Relaxed structures: F-43m BAs(110) on P42/mcm AgTaF6(102)

4 cells of BAs(110) on 1 of AgTaF6(102), with [001] along [010]; the film is strained by +3.6% and +0.4% in the plane and −0.6% along its normal. The learned potential PET-MAD placed the film on the substrate, for up to three pairs of terminations. DFT then relaxed up to 6 Å on each side of the interface, with the rest of the substrate held and the rest of the film rigid, and the same atoms of each slab alone.

The interface (12 Ag, 56 As, 56 B, 72 F and 12 Ta atoms), relaxed in r2SCAN+rVV10:
208
Lattice="4.9509 0 0 0 13.5685 0 0 0 57.6" pbc="T T F"
F 3.425 0.678 6.874
F 1.529 7.424 6.855
F 3.648 5.95 7.853
F 1.317 12.745 7.854
F 3.524 8.758 8.019
F 1.431 1.985 8.053
Ta 2.535 0.473 8.501
Ta 2.424 7.249 8.485
Ag 0.07 3.769 8.823
Ag 4.858 10.542 8.836
F 1.269 5.816 9.019
F 3.698 12.606 9.015
F 1.169 8.448 9.34
F 3.79 1.663 9.371
F 1.616 0.422 10.196
F 3.34 7.22 10.182
F 3.346 4.402 10.393
F 1.604 11.178 10.391
F 1.073 3.183 11.138
F 3.873 9.955 11.142
F 1.515 5.771 11.786
F 3.441 12.544 11.779
Ag 0.061 0.762 11.912
Ag 4.875 7.537 11.919
Ta 2.458 4.142 12.062
Ta 2.49 10.922 12.063
F 3.405 2.506 12.293
F 1.541 9.286 12.295
F 3.829 5.083 12.983
F 1.121 11.867 12.983
F 1.516 3.879 13.69
F 3.435 10.664 13.69
F 1.516 1.138 13.808
F 3.435 7.923 13.808
F 1.121 6.719 14.516
F 3.829 13.504 14.516
F 3.435 2.539 15.121
F 1.516 9.323 15.121
Ta 2.475 0.923 15.442
Ag 0 4.315 15.442
Ta 2.475 7.708 15.442
Ag 0 11.1 15.442
F 3.435 6.091 15.763
F 1.516 12.876 15.763
F 1.121 1.911 16.367
F 3.829 8.696 16.367
F 3.435 0.708 17.075
F 1.516 7.492 17.075
F 1.516 4.751 17.193
F 3.435 11.536 17.193
F 3.829 3.548 17.901
F 1.121 10.332 17.901
F 3.435 6.152 18.506
F 1.516 12.936 18.506
Ag 0 1.144 18.827
Ta 2.475 4.536 18.827
Ag 0 7.928 18.827
Ta 2.475 11.32 18.827
F 1.516 2.92 19.148
F 3.435 9.704 19.148
F 1.121 5.524 19.752
F 3.829 12.309 19.752
F 3.435 4.321 20.46
F 1.516 11.105 20.46
F 3.435 1.58 20.578
F 1.516 8.364 20.578
F 1.121 0.377 21.286
F 3.829 7.161 21.286
F 1.387 2.982 21.822
F 3.549 9.785 21.846
Ag 0.102 4.902 22.078
Ag 4.858 11.715 22.062
Ta 2.436 1.445 22.219
Ta 2.515 8.229 22.215
F 1.435 6.72 22.673
F 3.515 13.492 22.66
F 3.707 2.585 23.031
F 1.215 9.339 23.025
F 3.21 5.149 23.62
F 1.783 11.8 23.618
F 1.505 1.17 23.83
F 3.44 7.996 23.854
F 0.977 4.324 24.69
F 3.89 10.809 24.965
Ta 2.588 5.051 25.358
Ta 2.253 11.666 25.398
F 3.147 13.305 25.626
F 1.742 6.687 25.675
F 3.103 3.285 25.802
F 4.209 5.838 25.894
F 1.666 9.943 25.883
F 0.645 12.472 25.898
Ag 4.358 8.416 26.797
Ag 3.749 1.482 27.293
F 2.347 4.976 27.509
F 2.502 11.732 27.564
As 0.393 3.258 28.687
As 0.385 6.735 28.703
As 0.385 10.055 28.691
As 0.418 13.511 28.713
B 1.578 5 28.788
B 1.628 11.763 28.782
B 1.489 1.608 29.148
B 1.439 8.391 29.186
As 2.917 4.994 30.404
B 4.153 6.68 30.445
B 4.16 10.101 30.445
As 2.921 11.78 30.427
As 2.992 1.603 30.476
B 4.168 3.312 30.45
As 2.979 8.391 30.46
B 4.174 13.459 30.465
B 1.664 1.603 32.137
As 0.453 3.31 32.118
B 1.693 4.994 32.11
As 0.448 6.68 32.114
B 1.664 8.388 32.129
As 0.449 10.093 32.116
B 1.692 11.779 32.119
As 0.456 13.464 32.128
As 2.929 1.603 33.797
B 4.163 3.298 33.797
As 2.929 4.995 33.797
B 4.163 6.69 33.797
As 2.929 8.387 33.797
B 4.163 10.082 33.797
As 2.929 11.779 33.797
B 4.163 13.475 33.797
B 1.688 1.602 35.477
As 0.454 3.299 35.477
B 1.688 4.994 35.477
As 0.454 6.691 35.477
B 1.688 8.386 35.477
As 0.454 10.083 35.477
B 1.688 11.778 35.477
As 0.454 13.475 35.477
As 2.929 1.603 37.157
B 4.163 3.298 37.157
As 2.929 4.995 37.157
B 4.163 6.69 37.157
As 2.929 8.387 37.157
B 4.163 10.082 37.157
As 2.929 11.779 37.157
B 4.163 13.475 37.157
B 1.688 1.602 38.837
As 0.454 3.299 38.837
B 1.688 4.994 38.837
As 0.454 6.691 38.837
B 1.688 8.386 38.837
As 0.454 10.083 38.837
B 1.688 11.778 38.837
As 0.454 13.475 38.837
As 2.929 1.603 40.517
B 4.163 3.298 40.517
As 2.929 4.995 40.517
B 4.163 6.69 40.517
As 2.929 8.387 40.517
B 4.163 10.082 40.517
As 2.929 11.779 40.517
B 4.163 13.475 40.517
B 1.688 1.602 42.197
As 0.454 3.299 42.197
B 1.688 4.994 42.197
As 0.454 6.691 42.197
B 1.688 8.386 42.197
As 0.454 10.083 42.197
B 1.688 11.778 42.197
As 0.454 13.475 42.197
As 2.929 1.603 43.877
B 4.163 3.298 43.878
As 2.929 4.995 43.877
B 4.163 6.69 43.878
As 2.929 8.387 43.877
B 4.163 10.082 43.878
As 2.929 11.779 43.877
B 4.163 13.475 43.878
B 1.688 1.602 45.558
As 0.454 3.299 45.557
B 1.688 4.994 45.558
As 0.454 6.691 45.557
B 1.688 8.386 45.558
As 0.454 10.083 45.557
B 1.688 11.778 45.558
As 0.454 13.475 45.557
As 2.921 1.602 47.233
B 4.156 3.297 47.226
As 2.921 4.995 47.233
B 4.156 6.689 47.226
As 2.921 8.387 47.233
B 4.156 10.081 47.226
As 2.921 11.779 47.233
B 4.156 13.473 47.226
B 1.686 1.601 48.917
As 0.497 3.299 48.918
B 1.686 4.994 48.917
As 0.497 6.691 48.918
B 1.686 8.386 48.917
As 0.497 10.083 48.918
B 1.686 11.778 48.917
As 0.497 13.476 48.918
B 3.902 3.301 50.178
B 3.902 6.693 50.178
B 3.902 10.085 50.178
B 3.902 13.477 50.178
As 2.891 1.604 50.685
As 2.891 4.996 50.685
As 2.891 8.388 50.685
As 2.891 11.78 50.685

The strained slab of F-43m BAs(110) alone (56 As and 56 B atoms), relaxed in r2SCAN+rVV10:
112
Lattice="4.9509 0 0 0 13.5685 0 0 0 35.84" pbc="T T F"
As 0.44 3.258 6.91
As 0.44 6.651 6.91
As 0.439 10.043 6.909
As 0.439 13.435 6.909
B 1.445 1.562 7.428
B 1.444 4.954 7.428
B 1.444 8.348 7.428
B 1.445 11.739 7.427
As 3 1.563 8.682
B 4.191 3.259 8.685
As 3 4.955 8.682
B 4.191 6.651 8.686
As 3 8.347 8.682
B 4.19 10.043 8.685
As 3 11.739 8.682
B 4.19 13.435 8.685
B 1.703 1.563 10.369
As 0.477 3.259 10.359
B 1.703 4.955 10.37
As 0.478 6.652 10.359
B 1.703 8.348 10.369
As 0.477 10.044 10.358
B 1.703 11.74 10.369
As 0.477 13.436 10.358
As 2.955 1.564 12.039
B 4.189 3.259 12.04
As 2.955 4.956 12.039
B 4.189 6.652 12.04
As 2.955 8.348 12.039
B 4.189 10.044 12.04
As 2.955 11.74 12.039
B 4.189 13.436 12.04
B 1.714 1.563 13.72
As 0.48 3.26 13.719
B 1.714 4.955 13.72
As 0.48 6.652 13.719
B 1.714 8.348 13.72
As 0.48 10.044 13.719
B 1.714 11.74 13.72
As 0.48 13.436 13.719
As 2.955 1.564 15.4
B 4.189 3.259 15.4
As 2.955 4.956 15.4
B 4.189 6.652 15.4
As 2.955 8.348 15.4
B 4.189 10.044 15.4
As 2.955 11.74 15.4
B 4.189 13.436 15.4
B 1.714 1.563 17.08
As 0.48 3.26 17.08
B 1.714 4.955 17.08
As 0.48 6.652 17.08
B 1.714 8.348 17.08
As 0.48 10.044 17.08
B 1.714 11.74 17.08
As 0.48 13.436 17.08
As 2.955 1.564 18.76
B 4.189 3.259 18.76
As 2.955 4.956 18.76
B 4.189 6.652 18.76
As 2.955 8.348 18.76
B 4.189 10.044 18.76
As 2.955 11.74 18.76
B 4.189 13.436 18.76
B 1.714 1.563 20.44
As 0.48 3.26 20.44
B 1.714 4.955 20.44
As 0.48 6.652 20.44
B 1.714 8.348 20.44
As 0.48 10.044 20.44
B 1.714 11.74 20.44
As 0.48 13.436 20.44
As 2.955 1.564 22.12
B 4.189 3.259 22.12
As 2.955 4.956 22.12
B 4.189 6.652 22.12
As 2.955 8.348 22.12
B 4.189 10.044 22.12
As 2.955 11.74 22.12
B 4.189 13.436 22.12
B 1.714 1.563 23.8
As 0.48 3.26 23.8
B 1.714 4.955 23.8
As 0.48 6.652 23.8
B 1.714 8.348 23.8
As 0.48 10.044 23.8
B 1.714 11.74 23.8
As 0.48 13.436 23.8
As 2.947 1.564 25.475
B 4.182 3.258 25.469
As 2.947 4.956 25.475
B 4.182 6.65 25.469
As 2.947 8.348 25.475
B 4.182 10.042 25.469
As 2.947 11.74 25.475
B 4.182 13.434 25.469
B 1.712 1.563 27.159
As 0.523 3.26 27.161
B 1.712 4.955 27.159
As 0.523 6.653 27.161
B 1.712 8.347 27.159
As 0.523 10.045 27.161
B 1.712 11.739 27.159
As 0.523 13.437 27.161
B 3.928 3.262 28.421
B 3.928 6.654 28.421
B 3.928 10.047 28.421
B 3.928 13.439 28.421
As 2.917 1.565 28.928
As 2.917 4.957 28.928
As 2.917 8.349 28.928
As 2.917 11.741 28.928
